Relaxed structures from a DFT study of these cases:
- Fe on Ga's site with added H near the interface of amorphous Al2O3 on amorphous InGaZnO4
- Fe on Ga's site near the interface of amorphous Al2O3 on amorphous InGaZnO4

They can include metastable forms and reference structures, such as a clean host or a free molecule. Learned potentials proposed many of the starting structures, and made any amorphous part.

A periodic cell (Al52FeGa19HIn20O158Zn20, charge -1, net moment 1 μB), relaxed in r2SCAN:
271
Lattice="11 0 0 0 11 0 0 0 25.6374" pbc="T T T"
O 7.589 9.492 0.189
O 0.294 9.919 0.208
Ga 8.302 3.765 0.309
In 2.571 3.949 0.498
O 5.704 7.184 0.622
Zn 6.99 0.264 0.709
Zn 3.567 0.546 0.691
In 9.424 9.097 1.036
Ga 5.693 5.298 1.064
O 8.97 5.342 1.073
In 3.58 7.524 1.076
O 1.396 7.727 1.111
O 5.842 3.23 1.151
In 10.958 6.146 1.171
O 3.839 5.395 1.287
O 3.081 2.201 1.647
O 9.091 2.67 1.587
Zn 10.994 2.889 1.645
O 3.341 9.821 1.595
O 0.404 0.963 1.724
Zn 1.463 9.647 1.837
O 0.951 4.469 2.151
O 5.815 0.298 2.333
O 8.782 10.626 2.414
O 9.645 7.551 2.503
Ga 5.784 2.131 2.561
O 6.395 5.546 2.835
Zn 8.449 5.82 2.95
Ga 10.358 0.305 3.08
O 4.294 7.704 3.075
Ga 2.829 2.03 3.45
Zn 8.864 2.882 3.502
O 0.391 9.731 3.482
In 4.256 9.89 3.505
O 1.046 6.716 3.656
O 7.159 2.118 3.79
O 4.583 2.701 3.876
Zn 4.981 4.716 3.966
Ga 1.322 4.877 3.962
Ga 10.725 7.974 3.953
In 7.373 10.94 4.112
O 2.89 0.374 4.206
O 9.397 4.559 4.229
O 1.594 3.016 4.337
Zn 2.865 7.119 4.255
In 6.044 7.326 4.267
O 6.027 9.393 4.447
O 10.098 1.473 4.47
O 3.195 5.195 4.559
O 7.95 6.882 4.95
O 2.947 8.831 5.115
Zn 1.563 10.16 5.057
Ga 5.713 2.457 5.479
O 6.177 4.258 5.513
O 8.76 10.087 5.464
Zn 0.111 2.986 5.652
O 10.656 8.142 5.748
O 6.555 0.911 5.893
O 0.847 4.953 5.894
In 8.314 4.978 5.952
O 5.066 6.819 6.1
In 2.782 4.128 6.422
In 9.794 0.555 6.488
In 8.647 8.245 6.541
O 4.132 2.402 6.572
Zn 0.267 6.572 6.746
O 0.876 10.759 6.789
In 3.903 8.303 6.905
Zn 2.723 0.971 6.992
O 9.705 2.669 7.008
O 1.488 2.581 7.168
Zn 5.675 5.389 7.328
O 4.183 10.417 7.268
O 9.384 6.331 7.386
O 1.738 7.708 7.632
In 6.377 10.846 7.622
O 7.423 4.428 7.782
O 7.01 8.838 7.767
Ga 0.849 9.331 8.002
O 8.425 0.429 8.131
O 4.013 4.544 8.114
In 8.079 2.56 8.508
Ga 4.391 2.701 8.528
O 6.051 1.849 8.62
O 10.144 9.076 8.689
In 0.211 3.114 8.77
O 3.288 1.194 9.04
Zn 8.508 5.539 9.016
O 4.162 8.328 9.03
Ga 3.881 10.272 9.135
O 5.948 6.105 9.24
Zn 2.285 7.399 9.499
O 1.995 9.824 9.48
O 10.849 1.196 9.567
In 6.293 8.141 9.606
O 9.414 3.845 9.659
Zn 1.593 0.683 9.993
O 1.702 3.858 10.03
O 5.583 10.398 9.981
In 9.31 10.9 10.001
Ga 4.664 5.225 10.204
Ga 10.006 7.894 10.168
O 8.32 7.077 10.25
O 4.56 3.349 10.399
O 0.51 6.895 10.399
Zn 6.058 1.376 10.561
O 8.018 1.521 10.589
O 3.192 6.294 10.771
H 2.657 9.456 11.045
Ga 2.893 2.974 11.223
O 9.802 9.356 11.351
In 1.19 5.277 11.614
O 2.185 1.348 11.688
In 9.198 2.838 11.687
O 3.251 9.249 11.804
Fe 4.274 7.383 11.922
O 5.418 5.92 11.951
Zn 7.579 6.274 11.964
O 5.776 8.459 12.132
Zn 5.181 10.317 12.203
O 5.178 1.215 12.268
O 10.966 3.623 12.271
O 8.127 4.52 12.41
O 2.822 4.184 12.583
O 10.109 1.039 12.778
Ga 0.938 1.219 13.026
Ga 9.78 8.925 13.137
O 8.285 7.737 13.247
Zn 4.367 4.875 13.388
Ga 2.246 9.022 13.402
O 3.312 7.351 13.473
O 0.525 8.22 13.475
Ga 5.917 2.013 13.711
O 0.562 5.569 13.663
O 7.766 2.159 13.792
Ga 6.681 8.425 13.832
O 1.557 10.707 13.909
O 5.872 3.834 14.021
Al 0.066 3.937 14.055
Al 7.762 4.028 14.06
O 6.326 10.2 14.088
O 0.993 2.455 14.351
O 9.514 9.911 14.643
Al 0.616 6.921 14.693
In 9.311 1.046 14.785
O 9.448 3.754 14.855
O 7.485 5.55 15.051
O 3.131 9.192 15.123
O 4.142 5.667 15.333
Al 3.687 7.475 15.333
O 5.732 7.577 15.264
O 5.335 1.433 15.409
O 2.003 6.749 15.718
O 10.213 7.207 15.693
Al 1.97 10.422 15.655
Al 6.218 10.917 15.686
O 3.088 3.375 15.843
Al 5.842 5.646 15.821
Al 1.424 2.494 16.092
O 0.685 4.24 16.099
Al 2.473 5.023 16.078
Al 8.632 6.474 16.088
Al 9.845 8.961 16.119
O 7.855 0.291 16.25
O 2.273 0.976 16.323
Al 4.606 2.735 16.433
O 8.182 8.234 16.368
O 0.502 9.645 16.382
O 10.554 1.847 16.506
Al 9.834 3.548 16.674
O 5.753 4.077 16.793
O 5.543 9.734 16.802
Al 6.513 8.194 16.946
O 8.939 5.114 17.209
O 8.084 2.785 17.257
O 3.978 7.642 17.306
O 6.677 6.36 17.37
Al 7.291 4.298 17.636
O 2.752 10.146 17.716
Al 7.909 1.133 17.795
O 2.539 5.199 17.853
Al 4.21 9.291 17.859
O 4.304 1.919 17.953
O 1.56 2.565 18.071
Al 1.013 9.57 18.09
Al 2.648 1.036 18.163
Al 2.749 6.858 18.344
O 10.333 3.497 18.506
O 10.189 9.081 18.535
Al 10.895 1.772 18.629
Al 1.165 4.291 18.629
O 1.385 7.93 18.561
O 6.491 0.511 18.655
O 6.748 8.475 18.722
O 0.881 0.193 18.83
O 9.332 0.799 18.775
O 0.128 5.734 18.875
Al 9.472 5.028 19.21
Al 7.215 6.763 19.154
O 7.479 4.722 19.343
O 8.953 6.819 19.325
Al 10.705 7.42 19.265
Al 5.125 1.489 19.489
O 4.564 9.326 19.641
Al 9.489 10.282 19.659
Al 6.39 9.947 19.801
O 3.341 0.865 19.908
O 3.469 6.729 19.956
O 1.88 4.24 20.34
O 5.954 6.368 20.346
O 0.455 1.908 20.446
O 6.001 2.782 20.454
O 8.004 10.152 20.514
Al 0.986 0.195 20.719
Al 6.16 4.604 20.789
Al 4.859 7.746 20.753
O 2.064 9.741 20.835
O 5.578 0.33 20.886
O 9.785 4.697 20.94
O 0.116 7.463 20.992
Al 3.76 10.438 20.965
Al 2.958 5.461 21.062
O 10.458 10.358 21.082
Al 1.303 2.994 21.474
O 6.22 8.756 21.459
O 4.384 4.551 21.622
Al 6.609 1.641 21.826
Al 0.069 5.774 21.815
Al 1.667 8.168 21.769
O 3.626 8.267 22
Al 7.598 9.605 22.146
O 8.273 2.332 22.245
O 1.841 6.282 22.155
O 7.196 4.849 22.293
Al 8.878 4.191 22.388
O 1.018 0.461 22.53
O 2.7 2.451 22.488
O 0.458 3.984 22.636
O 3.876 10.928 22.765
Al 4.149 3.361 22.915
Al 10.619 10.24 22.875
O 6.99 0.093 23.004
O 9.073 9.074 22.988
O 5.616 2.39 23.12
O 9.788 5.94 23.078
Al 2.482 0.856 23.311
O 0.777 8.852 23.262
O 5.03 6.436 23.543
Al 4.157 7.909 23.628
Al 6.583 5.76 23.698
Al 9.287 7.459 23.762
Al 5.357 10.829 23.755
Al 8.721 1.733 23.873
O 10.01 0.536 24.172
O 9.324 3.546 24.187
O 7.583 7.168 24.175
O 5.372 9.119 24.238
Al 0.108 3.945 24.331
O 4.06 3.474 24.675
O 2.84 8.049 24.751
O 2.165 0.549 24.969
Al 5.718 2.641 25.017
Al 1.055 8.393 25.004
O 6.698 4.608 25.075
O 5.205 0.814 25.228
O 7.512 1.956 25.169
O 0.999 5.166 25.199
O 10.279 7.666 25.214
Al 6.573 8.229 25.196
O 0.591 2.583 25.333
Al 0.457 0.751 25.502

A periodic cell (Al52FeGa19HIn20O158Zn20, charge +3, net moment 1 μB), relaxed in r2SCAN:
271
Lattice="11 0 0 0 11 0 0 0 25.6374" pbc="T T T"
Ga 8.273 3.714 0.104
O 7.592 9.459 0.216
O 0.277 9.891 0.225
In 2.606 3.96 0.497
Zn 6.815 0.133 0.711
Zn 3.508 0.547 0.657
O 5.745 7.173 0.662
In 3.619 7.525 1.045
Ga 5.707 5.29 1.098
O 1.428 7.714 1.12
In 9.425 9.073 1.063
O 5.825 3.199 1.179
O 9.014 5.183 1.175
In 0.033 6.127 1.203
O 3.857 5.395 1.322
O 3.022 2.192 1.642
Zn 0.073 2.858 1.6
O 9.111 2.978 1.639
O 3.363 9.809 1.566
O 0.268 0.947 1.7
Zn 1.488 9.637 1.805
O 0.956 4.431 2.2
O 5.796 0.27 2.373
O 9.671 7.479 2.522
O 8.801 10.542 2.528
Ga 5.859 2.1 2.591
O 6.425 5.523 2.886
Zn 8.47 5.798 3.044
Ga 10.378 0.254 3.143
O 4.36 7.698 3.057
Ga 2.885 2.005 3.448
O 0.432 9.693 3.472
In 4.32 9.873 3.45
Zn 8.913 2.828 3.601
O 1.085 6.663 3.651
O 7.233 2.015 3.815
O 4.641 2.646 3.911
Ga 10.79 7.938 3.943
Zn 5.024 4.666 4.003
Ga 1.37 4.827 3.986
O 2.945 0.334 4.147
Zn 2.909 7.085 4.166
In 7.435 10.885 4.217
O 9.394 4.52 4.295
In 6.083 7.318 4.274
O 1.687 2.972 4.411
O 10.141 1.437 4.532
O 6.056 9.373 4.479
O 3.236 5.163 4.574
O 7.975 6.859 5
Zn 1.63 10.169 4.997
O 2.968 8.798 5.062
Ga 5.684 2.36 5.557
O 6.179 4.161 5.576
O 8.842 10.088 5.591
Zn 0.135 2.9 5.674
O 10.744 8.09 5.743
O 0.869 4.875 5.897
O 6.588 0.857 5.997
In 8.325 4.958 5.997
O 5.081 6.764 6.089
In 2.795 4.001 6.378
O 4.107 2.253 6.634
In 8.766 8.216 6.603
In 9.831 0.508 6.695
Zn 0.334 6.503 6.716
O 0.953 10.729 6.744
In 3.874 8.205 6.824
O 9.726 2.61 7.071
Zn 2.678 0.886 7.164
O 1.494 2.522 7.219
Zn 5.67 5.294 7.298
O 9.462 6.259 7.383
O 4.234 10.105 7.511
O 1.877 7.639 7.616
O 7.061 8.761 7.714
In 6.435 10.787 7.742
O 7.468 4.419 7.823
Ga 0.887 9.253 7.875
O 3.978 4.472 8.074
O 8.472 0.4 8.347
O 10.171 8.917 8.45
In 8.062 2.546 8.551
Ga 4.377 2.656 8.597
O 6.047 1.869 8.671
In 0.233 3.035 8.806
Zn 8.611 5.5 9.018
O 3.361 1.046 9.109
O 5.83 6.124 9.098
O 10.994 1.031 9.398
O 1.983 9.662 9.39
Ga 3.945 10.117 9.388
Zn 2.076 7.559 9.613
In 6.421 8.087 9.553
O 9.468 3.825 9.686
O 4.301 8.25 9.796
O 5.816 10.361 9.844
O 1.649 3.921 10.036
Ga 9.922 7.967 10.036
Zn 1.678 0.496 10.074
Ga 4.52 5.313 10.081
O 8.266 7.082 10.183
O 0.341 6.88 10.334
In 9.398 0.19 10.379
O 4.461 3.447 10.407
Zn 6.06 1.244 10.575
O 7.957 1.692 10.645
O 3.03 6.38 10.788
Ga 2.833 3.083 11.264
O 9.716 9.357 11.266
In 1.011 5.292 11.56
Fe 4.213 7.659 11.624
O 2.162 1.433 11.664
In 9.106 3.002 11.751
O 5.325 6.082 11.778
O 3.345 9.379 11.848
Zn 7.477 6.397 11.958
O 5.76 8.487 12.161
O 5.191 1.22 12.269
O 10.946 3.602 12.318
O 8.115 4.696 12.428
O 10.072 0.967 12.465
Zn 4.985 10.35 12.546
O 2.771 4.327 12.614
Ga 0.852 1.296 12.931
Ga 9.752 8.982 13.089
H 2.867 6.452 13.162
O 8.249 7.827 13.198
Zn 4.468 4.875 13.261
O 3.342 7.294 13.268
Ga 2.16 9.206 13.257
O 0.514 8.289 13.371
O 0.431 5.666 13.578
Ga 5.989 2.037 13.675
O 7.852 2.232 13.719
O 5.913 3.859 13.927
Ga 6.668 8.469 13.878
O 1.487 10.813 13.864
Al 0.037 4.023 14.12
Al 7.753 4.15 14.068
O 6.281 10.246 14.121
O 0.774 2.401 14.35
Al 0.55 7.009 14.632
O 9.509 9.987 14.595
In 9.336 1.099 14.785
O 9.392 3.861 14.875
O 3.097 9.211 14.939
O 7.427 5.666 15.025
O 4.136 5.732 15.249
O 5.673 7.66 15.269
O 5.367 1.507 15.369
Al 3.679 7.546 15.359
O 2.001 6.79 15.546
Al 1.973 10.463 15.604
O 10.178 7.289 15.659
Al 6.204 10.984 15.724
O 3.067 3.41 15.754
Al 5.804 5.747 15.838
O 0.698 4.302 15.943
Al 2.463 5.065 15.994
Al 1.392 2.535 16.051
Al 8.605 6.539 16.077
Al 9.815 9.042 16.127
O 7.855 0.344 16.241
O 2.256 1.026 16.264
O 8.136 8.309 16.308
O 0.5 9.689 16.309
Al 4.585 2.797 16.383
O 10.493 1.905 16.5
Al 9.733 3.579 16.691
O 5.724 4.152 16.745
O 5.509 9.789 16.809
Al 6.503 8.269 16.966
O 8.889 5.171 17.194
O 8.03 2.841 17.265
O 3.914 7.7 17.268
O 6.638 6.438 17.373
Al 7.239 4.361 17.641
O 2.736 10.182 17.615
Al 7.896 1.182 17.799
O 2.491 5.257 17.77
O 4.288 1.972 17.896
Al 4.183 9.338 17.872
O 1.535 2.617 18.011
Al 0.995 9.618 18.023
Al 2.634 1.083 18.108
Al 2.716 6.891 18.338
O 10.151 9.127 18.429
O 10.315 3.545 18.476
O 1.363 7.983 18.514
O 6.47 0.556 18.645
Al 10.882 1.814 18.621
Al 1.161 4.334 18.621
O 6.743 8.537 18.73
O 0.884 0.229 18.789
O 9.32 0.841 18.768
O 0.118 5.771 18.858
Al 9.457 5.074 19.214
Al 7.207 6.818 19.165
Al 10.698 7.463 19.23
O 7.448 4.795 19.339
O 8.948 6.871 19.311
Al 5.099 1.543 19.444
O 4.55 9.377 19.64
Al 9.47 10.301 19.615
O 3.363 0.891 19.847
Al 6.38 10.007 19.809
O 3.462 6.752 19.928
O 1.895 4.26 20.31
O 0.46 1.93 20.418
O 5.957 2.861 20.404
O 5.952 6.438 20.371
O 8.001 10.184 20.508
Al 0.964 0.209 20.693
Al 4.839 7.795 20.748
Al 6.142 4.673 20.788
O 2.069 9.777 20.826
O 5.597 0.404 20.905
O 9.767 4.703 20.931
O 0.131 7.499 20.948
Al 3.743 10.492 20.947
O 10.457 10.336 21.03
Al 2.954 5.489 21.055
Al 1.299 3.021 21.454
O 6.182 8.835 21.476
O 4.378 4.592 21.648
Al 6.567 1.76 21.739
Al 0.06 5.805 21.787
Al 1.666 8.18 21.751
O 3.609 8.264 21.997
O 1.829 6.3 22.138
Al 7.618 9.596 22.125
O 8.235 2.313 22.243
O 7.185 4.842 22.294
Al 8.877 4.17 22.392
O 0.981 0.46 22.513
O 2.689 2.449 22.472
O 0.46 4.001 22.62
Al 10.616 10.205 22.829
O 3.865 10.942 22.754
Al 4.131 3.365 22.908
O 9.818 5.996 23.042
O 9.074 9.053 22.964
O 7.094 0.105 23.09
O 5.597 2.368 23.118
Al 2.447 0.855 23.294
O 0.765 8.836 23.262
O 5.049 6.472 23.602
Al 4.155 7.933 23.62
Al 6.588 5.76 23.695
Al 5.358 10.846 23.719
Al 8.452 1.35 23.75
Al 9.304 7.463 23.766
O 9.937 0.439 24.137
O 9.301 3.698 24.165
O 7.609 7.142 24.203
O 5.385 9.141 24.239
Al 0.085 3.935 24.308
O 4.056 3.458 24.678
O 2.844 8.06 24.753
O 2.11 0.539 24.953
Al 5.689 2.626 25.033
Al 1.055 8.379 24.999
O 6.672 4.608 25.094
O 5.194 0.797 25.229
O 7.517 1.944 25.176
O 1.011 5.11 25.237
Al 6.572 8.203 25.181
O 0.487 2.537 25.301
O 10.271 7.624 25.26
Al 0.377 0.718 25.448

A periodic cell (Al52FeGa19HIn20O158Zn20, charge +4), relaxed in r2SCAN:
271
Lattice="11 0 0 0 11 0 0 0 25.6374" pbc="T T T"
O 7.569 9.494 0.227
O 0.272 9.928 0.23
Ga 8.291 3.766 0.26
In 2.586 3.963 0.506
O 5.691 7.193 0.645
Zn 6.948 0.254 0.726
Zn 3.545 0.56 0.685
In 9.409 9.117 1.033
Ga 5.689 5.308 1.068
O 8.98 5.318 1.104
In 3.575 7.532 1.089
O 1.398 7.745 1.149
O 5.839 3.252 1.167
In 10.968 6.161 1.166
O 3.839 5.397 1.358
O 9.112 2.766 1.619
Zn 0.032 2.904 1.636
O 0.385 0.981 1.736
O 3.082 2.207 1.68
O 3.316 9.873 1.66
Zn 1.442 9.674 1.835
O 0.934 4.496 2.185
O 5.799 0.323 2.395
O 8.742 10.677 2.414
O 9.625 7.57 2.51
Ga 5.749 2.161 2.571
O 6.386 5.585 2.856
Zn 8.432 5.861 2.946
Ga 10.319 0.339 3.073
O 4.282 7.741 3.094
Ga 2.828 2.051 3.475
Zn 8.832 2.922 3.509
O 0.352 9.767 3.481
In 4.226 9.932 3.545
O 1.006 6.729 3.708
O 7.125 2.173 3.818
O 4.573 2.75 3.907
Zn 4.938 4.758 3.921
Ga 10.704 8.011 3.949
Ga 1.306 4.897 3.983
In 7.32 10.969 4.093
O 9.371 4.587 4.248
Zn 2.827 7.149 4.21
In 6.015 7.367 4.264
O 2.912 0.448 4.355
O 1.609 3.049 4.369
O 10.082 1.523 4.476
O 5.98 9.432 4.52
O 3.178 5.237 4.59
O 7.925 6.931 4.927
Zn 1.513 10.208 5.025
O 2.868 8.849 5.101
O 8.747 10.112 5.396
Ga 5.742 2.51 5.471
O 6.158 4.333 5.526
Zn 0.117 2.985 5.644
O 10.643 8.176 5.756
O 6.604 0.982 5.933
O 0.832 4.944 5.944
In 8.276 5.044 5.927
O 5.048 6.859 6.108
In 9.727 0.583 6.431
In 2.792 4.131 6.41
In 8.629 8.293 6.48
O 4.189 2.46 6.616
Zn 0.246 6.585 6.731
O 0.775 10.797 6.729
Zn 2.813 0.974 6.881
In 3.809 8.299 6.87
O 9.74 2.665 7.067
O 1.547 2.55 7.151
O 4.134 10.426 7.22
Zn 5.641 5.382 7.272
O 9.329 6.386 7.35
In 6.326 10.861 7.6
O 1.681 7.713 7.662
O 7.034 8.872 7.708
O 7.447 4.406 7.768
Ga 0.793 9.349 7.883
O 8.399 0.475 8.092
O 3.993 4.576 8.151
In 8.075 2.59 8.536
Ga 4.364 2.699 8.586
O 10.077 9.154 8.596
O 6.041 1.907 8.703
In 0.223 3.057 8.683
Zn 8.452 5.6 8.955
O 4.141 8.341 8.952
O 3.301 1.156 9.05
Ga 3.839 10.246 9.104
O 5.965 6.104 9.17
O 1.926 9.792 9.384
In 6.24 8.153 9.48
O 10.915 1.221 9.614
Zn 2.182 7.679 9.648
O 9.594 4.089 9.699
O 5.658 10.336 9.771
In 9.364 10.936 9.879
O 1.508 4.052 10.043
Zn 1.651 0.614 10.051
Ga 4.622 5.266 10.088
Ga 9.87 7.993 10.054
O 8.225 7.132 10.193
O 0.328 6.946 10.318
O 4.361 3.447 10.439
Zn 6.073 1.179 10.531
O 8.047 1.53 10.508
O 3.386 6.598 10.744
Ga 2.672 3.182 11.198
In 0.025 5.092 11.178
O 9.693 9.416 11.262
O 2.148 1.498 11.678
In 9.042 2.578 11.938
O 5.431 5.908 11.889
Zn 7.517 6.272 11.914
O 3.39 9.132 11.921
Fe 4.308 7.393 12.001
O 5.777 8.37 12.028
O 5.265 1.113 12.241
O 10.848 3.403 12.328
O 8.247 4.569 12.393
Zn 4.955 10.252 12.46
O 2.869 4.308 12.668
O 10.106 0.866 12.839
H 2.089 4.84 12.94
Ga 0.911 1.265 13.014
Ga 9.764 8.995 13.049
O 8.282 7.759 13.148
O 0.535 8.242 13.308
Ga 2.152 9.194 13.264
O 0.535 5.515 13.384
O 3.613 7.076 13.419
Zn 4.498 4.887 13.457
Ga 5.965 1.969 13.668
O 7.836 2.141 13.746
O 5.952 3.788 13.91
Ga 6.742 8.392 13.882
O 1.566 10.786 13.923
Al 7.783 4.089 14.049
Al 0.055 3.946 14.11
O 6.255 10.14 14.08
O 1.044 2.496 14.314
Al 0.615 6.874 14.462
O 9.494 9.844 14.623
In 9.347 0.962 14.863
O 9.423 3.812 14.863
O 3.102 9.104 14.94
O 7.461 5.596 15.02
O 5.749 7.598 15.279
O 5.354 1.432 15.359
O 4.199 5.67 15.376
O 2.03 6.685 15.449
Al 3.713 7.477 15.421
O 10.25 7.144 15.524
Al 2.034 10.387 15.675
Al 6.191 10.901 15.692
O 3.118 3.388 15.81
Al 5.878 5.701 15.913
O 0.699 4.276 15.961
Al 2.469 5.019 16.049
Al 8.697 6.424 16.027
Al 1.45 2.498 16.06
Al 9.906 8.88 16.062
O 7.834 0.265 16.237
O 2.295 0.979 16.288
O 0.528 9.601 16.339
O 10.563 1.861 16.441
Al 4.63 2.737 16.414
O 8.25 8.169 16.355
Al 9.796 3.527 16.682
O 5.801 4.069 16.758
O 5.546 9.704 16.805
Al 6.601 8.219 16.988
O 8.923 5.108 17.2
O 8.101 2.755 17.255
O 3.905 7.645 17.285
O 6.642 6.395 17.42
O 2.761 10.109 17.597
Al 7.303 4.256 17.671
Al 7.914 1.103 17.803
O 2.482 5.233 17.807
O 4.324 1.918 17.922
Al 4.221 9.278 17.887
O 1.563 2.582 18.022
Al 2.661 1.043 18.132
Al 1.005 9.563 18.067
Al 2.739 6.852 18.392
O 10.347 3.497 18.484
O 10.202 9.073 18.526
Al 10.918 1.768 18.647
O 1.383 7.928 18.563
O 6.493 0.502 18.654
O 9.365 0.778 18.743
Al 1.179 4.282 18.663
O 6.809 8.504 18.745
O 0.932 0.194 18.796
O 0.137 5.726 18.921
Al 9.47 5.019 19.246
Al 7.227 6.771 19.185
O 8.97 6.813 19.349
Al 10.707 7.426 19.273
O 7.497 4.717 19.359
Al 5.131 1.496 19.479
O 4.574 9.312 19.646
Al 9.49 10.269 19.658
Al 6.406 9.957 19.831
O 3.361 0.853 19.863
O 3.489 6.71 19.967
O 1.912 4.223 20.344
O 0.482 1.902 20.427
O 5.97 6.375 20.372
O 5.992 2.791 20.457
O 8.017 10.193 20.542
Al 1.01 0.182 20.708
Al 6.16 4.606 20.814
Al 4.872 7.746 20.785
O 2.1 9.743 20.84
O 5.577 0.338 20.892
O 9.789 4.679 20.965
O 0.137 7.455 21.005
Al 3.786 10.464 20.966
Al 2.974 5.451 21.081
O 10.492 10.323 21.059
Al 1.32 2.977 21.488
O 6.227 8.777 21.471
O 4.397 4.565 21.664
Al 6.604 1.65 21.83
Al 0.066 5.746 21.849
Al 1.696 8.189 21.796
O 3.628 8.234 22.025
O 1.83 6.286 22.144
Al 7.61 9.62 22.168
O 8.267 2.334 22.251
O 7.195 4.849 22.312
Al 8.861 4.165 22.402
O 1.016 0.47 22.518
O 2.715 2.438 22.497
O 0.485 3.986 22.643
O 3.883 10.923 22.774
Al 4.153 3.354 22.938
Al 10.625 10.243 22.866
O 7.009 0.112 23.034
O 9.088 9.079 22.997
O 5.618 2.38 23.145
O 9.795 5.94 23.1
Al 2.481 0.843 23.314
O 0.786 8.861 23.275
O 5.035 6.449 23.603
Al 6.594 5.772 23.709
Al 4.159 7.926 23.659
Al 9.292 7.464 23.774
Al 5.364 10.844 23.769
Al 8.693 1.694 23.869
O 10.011 0.534 24.175
O 9.326 3.54 24.195
O 7.591 7.176 24.201
Al 0.115 3.943 24.335
O 5.374 9.134 24.257
O 4.065 3.478 24.701
O 2.838 8.065 24.783
O 2.15 0.534 24.973
Al 5.714 2.639 25.035
Al 1.053 8.408 25.02
O 6.705 4.628 25.097
O 7.521 1.97 25.206
O 1.008 5.163 25.218
O 10.281 7.666 25.237
Al 6.567 8.232 25.207
O 5.211 0.815 25.265
O 0.598 2.587 25.347
Al 0.442 0.757 25.493
